Relaxed crystal structures

Na3ZrTaSi3O12 (Cc), relaxed in r2SCAN:
{"group": "Cc", "cell": {"a": 15.667, "b": 9.072, "c": 8.995, "beta": 125.02}, "sites": [["Na", "4a", 0, 0.0626, 0], ["Na", "4a", 0.0768, 0.2716, 0.755], ["Na", "4a", 0.3203, 0.1137, 1.0048], ["Zr", "4a", 0.4264, 0.2486, 0.8268], ["Ta", "4a", 0.2173, 0.2539, 0.1963], ["Si", "4a", 0.1776, 0.1026, 0.5179], ["Si", "4a", 0.3208, 0.4573, 1.0207], ["Si", "4a", 0.4661, 0.109, 0.4998], ["O", "4a", 0.0663, 0.308, 1.025], ["O", "4a", 0.0773, 0.1666, 0.5031], ["O", "4a", 0.1716, 0.0787, 1.0208], ["O", "4a", 0.1847, 0.1407, 0.3448], ["O", "4a", 0.2336, 0.354, 1.0149], ["O", "4a", 0.2625, 0.424, 0.3499], ["O", "4a", 0.2805, 0.1599, 0.7036], ["O", "4a", 0.3607, 0.1738, 0.3112], ["O", "4a", 0.3876, 0.4513, 0.7061], ["O", "4a", 0.4016, 0.3514, 1.0142], ["O", "4a", 0.4553, 0.1578, 0.6597], ["O", "4a", 0.475, 0.0671, 1.0046]]}

KSi2BO6 (P212121), relaxed in r2SCAN:
{"group": "P2_12_12_1", "cell": {"a": 4.705, "b": 9.96, "c": 10.445}, "sites": [["K", "4a", 0.2004, 0.0332, 0.3112], ["Si", "4a", 0.2134, 0.3915, 0.4349], ["Si", "4a", 0.2339, 0.3016, 0.9244], ["B", "4a", 0.2101, 0.2315, 0.6572], ["O", "4a", 0.0136, 0.3043, 0.3408], ["O", "4a", 0.0245, 0.8046, 0.472], ["O", "4a", 0.0454, 0.12, 0.6035], ["O", "4a", 0.1117, 0.255, 0.7891], ["O", "4a", 0.1234, 0.5502, 0.4197], ["O", "4a", 0.1663, 0.357, 0.5851]]}
